Relaxed surfaces of SiTiSe (P4/nmm)

Miller indices refer to the conventional cell with roughly a = 3.5 Å, c = 8.2 Å. A slab's termination, or an adsorbate's site, needn't be the most stable one. Unless it was free, the lattice is the bulk crystal's, which may come from another functional.

A (001) slab with H added as an adsorbate (HSe16Si16Ti16), relaxed in r2SCAN with the first 24 atoms held:
49
Lattice="6.8602 0 0 0 6.8602 0 0 0 29.6052" pbc="T T F"
Se 2.573 2.573 5.991
Se 6.003 2.573 5.991
Se 2.573 6.003 5.991
Se 6.003 6.003 5.991
Ti 0.858 0.858 7.083
Ti 4.288 0.858 7.083
Ti 0.858 4.288 7.083
Ti 4.288 4.288 7.083
Si 2.573 0.858 9.109
Si 6.003 0.858 9.109
Si 0.858 2.573 9.109
Si 4.288 2.573 9.109
Si 2.573 4.288 9.109
Si 6.003 4.288 9.109
Si 0.858 6.003 9.109
Si 4.288 6.003 9.109
Ti 2.573 2.573 11.138
Ti 6.003 2.573 11.138
Ti 2.573 6.003 11.138
Ti 6.003 6.003 11.138
Se 0.858 0.858 12.199
Se 4.288 0.858 12.199
Se 0.858 4.288 12.199
Se 4.288 4.288 12.199
Se 2.57 2.57 14.94
Se 6.005 2.57 14.94
Se 2.57 6.005 14.94
Se 6.005 6.005 14.94
Ti 0.858 0.858 16.014
Ti 4.288 0.858 16.003
Ti 0.858 4.288 16.003
Ti 4.288 4.288 15.998
Si 2.573 0.858 18.039
Si 6.002 0.858 18.039
Si 0.858 2.573 18.039
Si 4.288 2.571 18.02
Si 2.571 4.288 18.02
Si 6.004 4.288 18.02
Si 0.858 6.002 18.039
Si 4.288 6.004 18.02
Ti 2.616 2.616 20.039
Ti 5.959 2.616 20.039
Ti 2.616 5.959 20.039
Ti 5.959 5.959 20.039
Se 0.858 0.858 21.061
Se 4.288 0.858 21.188
Se 0.858 4.288 21.188
Se 4.288 4.288 21.167
H 0.858 0.858 22.539

A (001) slab with H added as an adsorbate (HSe16Si16Ti16), relaxed in r2SCAN with the first 24 atoms held:
49
Lattice="6.8602 0 0 0 6.8602 0 0 0 29.6052" pbc="T T F"
Se 2.573 2.573 5.991
Se 6.003 2.573 5.991
Se 2.573 6.003 5.991
Se 6.003 6.003 5.991
Ti 0.858 0.858 7.083
Ti 4.288 0.858 7.083
Ti 0.858 4.288 7.083
Ti 4.288 4.288 7.083
Si 2.573 0.858 9.109
Si 6.003 0.858 9.109
Si 0.858 2.573 9.109
Si 4.288 2.573 9.109
Si 2.573 4.288 9.109
Si 6.003 4.288 9.109
Si 0.858 6.003 9.109
Si 4.288 6.003 9.109
Ti 2.573 2.573 11.138
Ti 6.003 2.573 11.138
Ti 2.573 6.003 11.138
Ti 6.003 6.003 11.138
Se 0.858 0.858 12.199
Se 4.288 0.858 12.199
Se 0.858 4.288 12.199
Se 4.288 4.288 12.199
Se 2.573 2.573 14.949
Se 6.003 2.573 14.949
Se 2.573 6.003 14.949
Se 6.003 6.003 14.955
Ti 0.86 0.86 16.012
Ti 4.285 0.86 16.012
Ti 0.86 4.285 16.012
Ti 4.285 4.285 16.012
Si 6.003 0.859 18.045
Si 6.003 4.286 18.045
Si 0.859 6.003 18.045
Si 4.286 6.003 18.045
Si 2.573 0.854 18.053
Si 0.854 2.573 18.053
Si 4.291 2.573 18.053
Si 2.573 4.291 18.053
Ti 2.573 2.573 20.134
Ti 6.003 2.573 20.105
Ti 2.573 6.003 20.105
Ti 6.003 6.003 20.057
Se 0.836 0.836 21.169
Se 4.309 0.836 21.169
Se 0.836 4.309 21.169
Se 4.309 4.309 21.169
H 2.573 2.573 21.846
